Relaxed surfaces of Pb4Rh6O19 (I23)

Miller indices refer to the conventional cell with roughly a = 9.0 Å. A slab's termination, or an adsorbate's site, needn't be the most stable one. Unless it was free, the lattice is the bulk crystal's, which may come from another functional.

A (100) slab (76 O, 16 Pb and 24 Rh atoms), relaxed in r2SCAN:
116
Lattice="9.0698 0 0 0 9.0698 0 0 0 33.2259" pbc="T T F"
O 9.066 3.12 7.008
O 0.004 5.95 7.008
Rh 0 4.535 8.103
O 1.917 4.442 8.268
O 7.153 4.628 8.268
O 4.535 4.535 8.491
Pb 1.268 1.517 8.76
Pb 7.801 7.553 8.76
O 3.257 0.036 9.731
O 6.063 2.536 9.65
O 0.015 3.19 9.703
Rh 6.005 4.47 9.705
Rh 3.065 4.599 9.705
O 9.055 5.88 9.703
O 3.007 6.534 9.65
O 5.812 9.034 9.731
Rh 4.544 1.46 9.945
O 2.998 2.627 9.921
O 6.072 6.442 9.921
Rh 4.526 7.61 9.945
O 0 0 10.116
O 4.535 4.535 11.029
Rh 0 4.535 11.17
O 7.157 4.316 11.275
O 1.913 4.754 11.275
Pb 7.667 1.473 11.387
Pb 1.403 7.597 11.387
O 4.695 1.556 11.781
O 4.375 7.513 11.781
O 0.171 3.005 12.362
O 8.899 6.065 12.362
O 2.607 0.164 12.815
O 6.463 8.905 12.815
Rh 4.535 0 12.94
Pb 3.053 3.239 12.883
Pb 6.017 5.831 12.883
O 0 0 13.075
O 7.517 1.923 14.155
O 1.553 7.147 14.155
Rh 0 3.066 14.31
O 1.311 4.541 14.294
O 4.535 4.535 14.288
O 7.759 4.529 14.294
Rh 0 6.004 14.31
Rh 1.475 0.018 14.376
O 4.548 1.312 14.394
O 4.521 7.757 14.394
Rh 7.594 9.052 14.376
O 1.541 1.946 14.463
O 7.529 7.124 14.463
O 0 0 15.657
Pb 5.909 3.113 15.685
Pb 3.161 5.957 15.685
Rh 4.535 0 15.842
O 6.474 0.136 15.92
O 2.596 8.933 15.92
O 8.929 2.997 16.235
O 0.141 6.073 16.235
O 4.394 1.538 16.991
O 4.676 7.532 16.991
O 1.939 4.399 17.305
O 7.131 4.671 17.305
Rh 0 4.535 17.384
Pb 1.374 1.422 17.54
Pb 7.696 7.648 17.54
O 4.535 4.535 17.569
O 6.075 2.589 18.762
O 0.014 3.222 18.831
Rh 6.01 4.517 18.849
Rh 3.059 4.553 18.849
O 9.056 5.847 18.831
O 2.994 6.48 18.762
O 0 0 18.938
O 3.224 0.006 18.932
Rh 4.535 1.469 18.916
Rh 4.535 7.601 18.916
O 5.845 9.064 18.932
O 2.982 2.612 19.07
O 6.088 6.458 19.07
O 4.535 4.535 20.15
Pb 7.588 1.296 20.342
Rh 0 4.535 20.286
Pb 1.482 7.774 20.342
O 7.142 4.37 20.41
O 1.928 4.699 20.41
O 4.705 1.53 20.863
O 4.365 7.54 20.863
O 0.16 2.979 21.444
O 8.91 6.091 21.444
Pb 3.132 3.062 21.838
Pb 5.938 6.008 21.838
O 2.622 0.219 21.95
O 6.448 8.851 21.95
Rh 4.535 0 22.056
O 0 0 22.197
O 4.535 4.535 23.109
O 7.533 1.908 23.305
Rh 0.009 3.075 23.28
Rh 9.061 5.995 23.28
O 1.537 7.162 23.305
Rh 1.47 0.064 23.52
O 4.549 1.345 23.522
O 7.792 4.499 23.495
O 1.277 4.571 23.495
O 4.52 7.725 23.522
Rh 7.6 9.005 23.52
O 1.528 1.999 23.575
O 7.542 7.071 23.575
Pb 5.803 3.018 24.465
Pb 3.267 6.052 24.465
O 0 0 24.735
O 6.452 0.093 24.958
O 2.618 8.977 24.958
Rh 4.535 0 25.123
O 4.531 1.415 26.217
O 4.539 7.655 26.217

A (100) slab (76 O, 16 Pb and 24 Rh atoms), relaxed in r2SCAN:
116
Lattice="9.0698 0 0 0 9.0698 0 0 0 31.8933" pbc="T T F"
O 4.531 0.653 7.196
O 4.538 8.417 7.196
O 1.805 4.511 7.368
O 7.264 4.559 7.368
Rh 0 4.535 7.747
O 4.535 4.535 7.681
Pb 1.428 1.229 8.181
Pb 7.642 7.841 8.181
O 6.086 2.536 8.86
Rh 6.012 4.459 8.906
Rh 3.058 4.611 8.906
O 2.984 6.534 8.86
O 3.027 2.614 9.036
O 6.043 6.456 9.036
O 0.083 3.179 9.059
O 8.986 5.891 9.059
Rh 4.578 1.408 9.18
Rh 4.492 7.661 9.18
O 3.125 0.05 9.32
O 5.945 9.02 9.32
O 0 0 9.569
O 4.535 4.535 10.146
O 7.138 4.345 10.537
O 1.932 4.725 10.537
Rh 0 4.535 10.573
Pb 7.548 1.456 10.832
Pb 1.522 7.614 10.832
O 4.698 1.6 11.071
O 4.371 7.47 11.071
O 0.173 3.011 11.728
O 8.897 6.059 11.728
Rh 4.535 0 12.242
O 2.607 0.169 12.176
Pb 3.067 3.175 12.164
Pb 6.003 5.895 12.164
O 6.462 8.901 12.176
O 0 0 12.455
O 7.525 1.914 13.495
O 4.535 4.535 13.51
O 1.545 7.156 13.495
O 7.759 4.519 13.646
O 1.311 4.55 13.646
O 4.547 1.313 13.701
Rh 0.013 3.071 13.668
Rh 9.056 5.999 13.668
O 4.522 7.756 13.701
Rh 1.471 0.035 13.754
O 1.566 1.958 13.797
O 7.504 7.112 13.797
Rh 7.599 9.035 13.754
Pb 5.905 3.124 14.948
Pb 3.164 5.946 14.948
O 0 0 15.035
Rh 4.535 0 15.16
O 6.468 0.134 15.271
O 2.602 8.936 15.271
O 8.939 2.989 15.59
O 0.13 6.081 15.59
O 4.405 1.546 16.306
O 4.665 7.524 16.306
O 1.933 4.401 16.625
O 7.137 4.669 16.625
Rh 0 4.535 16.736
Pb 1.371 1.411 16.948
O 4.535 4.535 16.861
Pb 7.699 7.659 16.948
O 6.101 2.577 18.099
Rh 6.006 4.5 18.142
Rh 3.064 4.569 18.142
O 2.969 6.493 18.099
O 3.224 0.016 18.25
Rh 4.548 1.464 18.228
O 0.013 3.221 18.195
O 9.057 5.848 18.195
Rh 4.522 7.606 18.228
O 5.846 9.054 18.25
O 0 0 18.385
O 2.99 2.621 18.401
O 6.08 6.449 18.401
O 4.535 4.535 19.441
Pb 7.602 1.36 19.731
O 7.142 4.366 19.719
Rh 0 4.535 19.654
O 1.928 4.704 19.719
Pb 1.468 7.71 19.731
O 4.707 1.524 20.168
O 4.362 7.546 20.168
O 0.164 2.935 20.825
O 8.906 6.135 20.825
Pb 3.012 3.079 21.064
Pb 6.057 5.991 21.064
Rh 4.535 0 21.323
O 2.603 0.19 21.359
O 6.467 8.88 21.359
O 0 0 21.75
O 4.535 4.535 22.327
O 7.66 4.485 22.576
O 1.41 4.584 22.576
Rh 0.043 3.126 22.716
Rh 9.027 5.943 22.716
O 4.618 1.356 22.837
O 4.451 7.714 22.837
O 7.562 1.921 22.86
O 1.508 7.149 22.86
Rh 1.477 0.076 22.99
O 1.551 1.999 23.036
O 7.519 7.071 23.036
Rh 7.593 8.994 22.99
Pb 5.962 3.306 23.715
Pb 3.107 5.763 23.715
Rh 4.535 0 24.149
O 0 0 24.214
O 6.34 0.024 24.528
O 2.729 9.046 24.528
O 9.066 3.882 24.7
O 0.004 5.187 24.7

A (110) slab (76 O, 16 Pb and 24 Rh atoms), relaxed in r2SCAN with the first 44 atoms held:
116
Lattice="9.0698 0 0 0 12.8266 0 0 0 27.4468" pbc="T T F"
O 4.535 2.288 11.437
O 0 4.126 11.437
O 0 8.701 11.437
O 4.535 10.539 11.437
O 4.676 6.137 11.608
O 0.142 12.551 11.608
Rh 1.469 3.207 12.356
Rh 7.601 3.207 12.356
Rh 3.066 9.62 12.356
Rh 6.004 9.62 12.356
O 4.676 0.276 13.103
O 0.142 6.689 13.103
O 2.601 2.015 13.347
O 0 2.288 13.275
O 4.535 4.126 13.275
O 7.135 8.428 13.347
O 4.535 8.701 13.275
O 0 10.539 13.275
Rh 4.535 2.168 13.394
Rh 0 8.581 13.394
O 6.469 2.215 13.547
O 1.934 8.628 13.547
Pb 7.671 0 13.584
O 7.526 4.674 13.623
Pb 3.136 6.413 13.584
O 2.991 11.088 13.623
O 1.544 4.474 13.823
O 6.079 10.888 13.823
Rh 0 5.374 14.523
Rh 4.535 11.788 14.523
O 4.393 2.459 15.286
O 8.928 8.873 15.286
O 0 0 15.562
O 3.235 0 15.562
O 5.835 0 15.562
Pb 1.399 1.979 15.562
Pb 5.934 4.435 15.562
O 1.3 6.413 15.562
O 4.535 6.413 15.562
O 7.77 6.413 15.562
Pb 5.934 8.392 15.562
Pb 1.399 10.848 15.562
O 8.928 3.954 15.838
O 4.393 10.367 15.838
O 4.673 5.137 6.514
O 0.139 11.551 6.514
Rh 4.61 5.344 8.173
Rh 0.075 11.758 8.173
O 8.758 2.434 8.929
O 4.223 8.848 8.929
O 1.271 0.045 9.082
O 3.232 6.303 9.096
O 5.806 6.458 9.082
O 7.767 12.716 9.096
O 4.404 3.927 9.363
Pb 1.234 4.473 9.425
O 8.939 10.34 9.363
Pb 5.769 10.886 9.425
Pb 5.856 1.812 9.516
Pb 1.321 8.226 9.516
O 0.114 6.367 9.74
O 4.649 12.78 9.74
Rh 9.039 1.106 10.112
Rh 4.504 7.519 10.112
O 1.525 1.96 10.871
O 6.059 8.374 10.871
O 6.461 4.185 11.148
O 1.926 10.599 11.148
O 7.487 1.666 11.17
O 2.952 8.079 11.17
Pb 3.036 -0.001 11.325
Rh 4.532 4.257 11.341
Pb 7.571 6.413 11.325
Rh 9.067 10.671 11.341
O 2.598 4.406 11.357
O 7.133 10.819 11.357
Rh 4.563 1.04 16.603
Rh 0.028 7.453 16.603
O 6.056 1.947 17.39
O 1.521 8.361 17.391
Pb 3.114 6.406 17.454
Pb 7.649 12.819 17.454
O 2.964 1.681 17.559
O 7.499 8.094 17.559
O -0.001 2.287 17.737
O 1.971 4.219 17.705
Rh 0.025 4.276 17.735
O 4.534 8.7 17.737
O 6.506 10.632 17.705
Rh 4.56 10.69 17.735
O 7.127 4.446 17.851
O 2.592 10.86 17.851
O 4.555 4.092 18.007
O 0.103 6.144 18.036
O 0.02 10.505 18.007
O 4.638 12.558 18.036
Rh 3.098 3.089 18.785
Rh 7.632 9.502 18.785
Rh 6.031 3.219 18.953
Rh 1.496 9.632 18.953
O 0.216 0.181 19.211
O 4.75 6.595 19.211
Pb 7.026 6.265 19.381
Pb 2.491 12.678 19.381
Rh 0.02 2.037 19.587
O 0.016 3.981 19.624
Rh 4.555 8.45 19.587
O 4.551 10.394 19.624
O 7.243 1.95 19.786
O 4.509 2.316 19.773
O 2.708 8.364 19.786
O 9.044 8.729 19.773
O 1.912 2.096 19.998
O 6.447 8.51 19.998
O 6.177 4.407 20.345
O 1.642 10.82 20.345

A (111) slab (76 O, 16 Pb and 24 Rh atoms, net moment 3.8 μB), relaxed in r2SCAN with the first 45 atoms held:
116
Lattice="12.8266 0 0 6.4133 11.1082 0 0 0 24.6716" pbc="T T F"
O 14.565 3.562 10.279
Pb 6.413 3.703 10.33
O 8.628 7.821 10.279
O 15.286 10.833 10.279
O 12.551 5.238 10.827
O 14.842 8.25 10.827
O 11.088 8.728 10.827
Pb 1.979 1.142 10.943
O 6.413 1.061 10.886
Pb 10.848 1.142 10.943
O 4.126 5.024 10.886
O 8.701 5.024 10.886
Pb 6.413 8.824 10.943
Rh 10.659 4.954 10.984
Rh 16.033 6.754 10.984
Rh 11.788 10.508 10.984
Rh 13.865 4.303 11.905
Rh 9.62 8.057 11.905
Rh 14.994 9.857 11.905
O 12.827 2.642 12.003
O 8.701 9.787 12.003
O 16.952 9.787 12.003
O 14.766 5.967 12.225
O 10.612 6.445 12.225
O 13.103 9.804 12.225
O 4.474 0.257 12.446
O 10.367 3.747 12.446
O 4.398 7.105 12.446
O 6.413 3.703 12.754
O 8.628 0.416 12.897
O 2.459 3.428 12.897
O 8.152 7.264 12.897
Pb 12.827 7.405 12.949
O 2.015 0.844 13.445
O 11.088 1.323 13.445
O 6.137 8.941 13.445
O 12.827 4.764 13.504
O 10.539 8.726 13.504
O 15.114 8.726 13.504
Pb 6.413 1.418 13.561
Rh 11.788 3.103 13.602
Pb 4.435 4.845 13.561
Pb 8.392 4.845 13.561
Rh 17.072 8.657 13.602
Rh 9.62 10.456 13.602
O 11.202 3.694 7.259
O 16.853 7.854 7.259
O 10.425 10.668 7.259
O 15.002 4.072 7.707
O 8.852 7.188 7.707
O 14.626 10.956 7.707
O 12.827 7.405 8.006
Pb 0 0 8.089
O 5.91 1.296 8.188
O 8.749 4.47 8.188
O 4.581 5.342 8.188
Rh 4.04 0.967 8.343
Rh 9.969 3.015 8.343
Rh 5.231 7.126 8.343
Pb 12.871 5.207 8.503
Pb 10.9 8.467 8.503
Pb 14.709 8.543 8.503
O 2.091 1.107 8.566
O 10.822 1.258 8.566
O 6.326 8.744 8.566
Rh 7.426 0.572 9.159
Rh 3.195 4.391 9.159
Rh 8.618 6.145 9.159
O 8.355 2.212 9.263
O 4.151 2.766 9.263
O 6.733 6.13 9.263
O 10.585 6.112 9.383
O 15.068 6.111 9.383
O 12.827 9.994 9.383
O 10.915 3.379 9.912
O 17.27 7.763 9.912
O 10.296 11.075 9.912
O 0 0 10.368
Rh 9.589 0.716 14.534
Rh 2.239 2.446 14.534
Rh 7.412 7.946 14.534
O 4.262 2.301 14.787
O 8.703 2.54 14.787
O 13.152 2.478 14.84
O 6.275 6.267 14.787
O 8.397 9.588 14.84
O 16.931 10.151 14.84
Pb 0 0 14.903
O 10.933 3.943 15.205
O 16.773 7.497 15.205
O 10.775 10.777 15.205
O 12.827 7.405 15.38
O 7.959 0.004 15.493
O 2.438 4.214 15.493
O 8.844 6.89 15.493
Pb 12.985 5.001 15.815
Pb 10.665 8.47 15.815
Pb 14.83 8.745 15.815
O 2.253 1.336 16.11
O 10.543 1.283 16.11
O 6.444 8.489 16.11
Rh 4.122 1.215 16.395
Rh 9.713 2.962 16.395
Rh 5.405 6.931 16.395
Rh 7.58 0.529 17.295
O 5.803 0.861 17.263
Rh 3.082 4.28 17.295
O 9.179 4.595 17.263
O 4.257 5.652 17.263
Rh 8.579 6.3 17.295
O 8.502 2.042 17.63
O 3.93 2.725 17.63
O 6.808 6.342 17.63
O 14.28 4.665 17.869
O 9.727 7.517 17.869
O 14.473 10.034 17.869
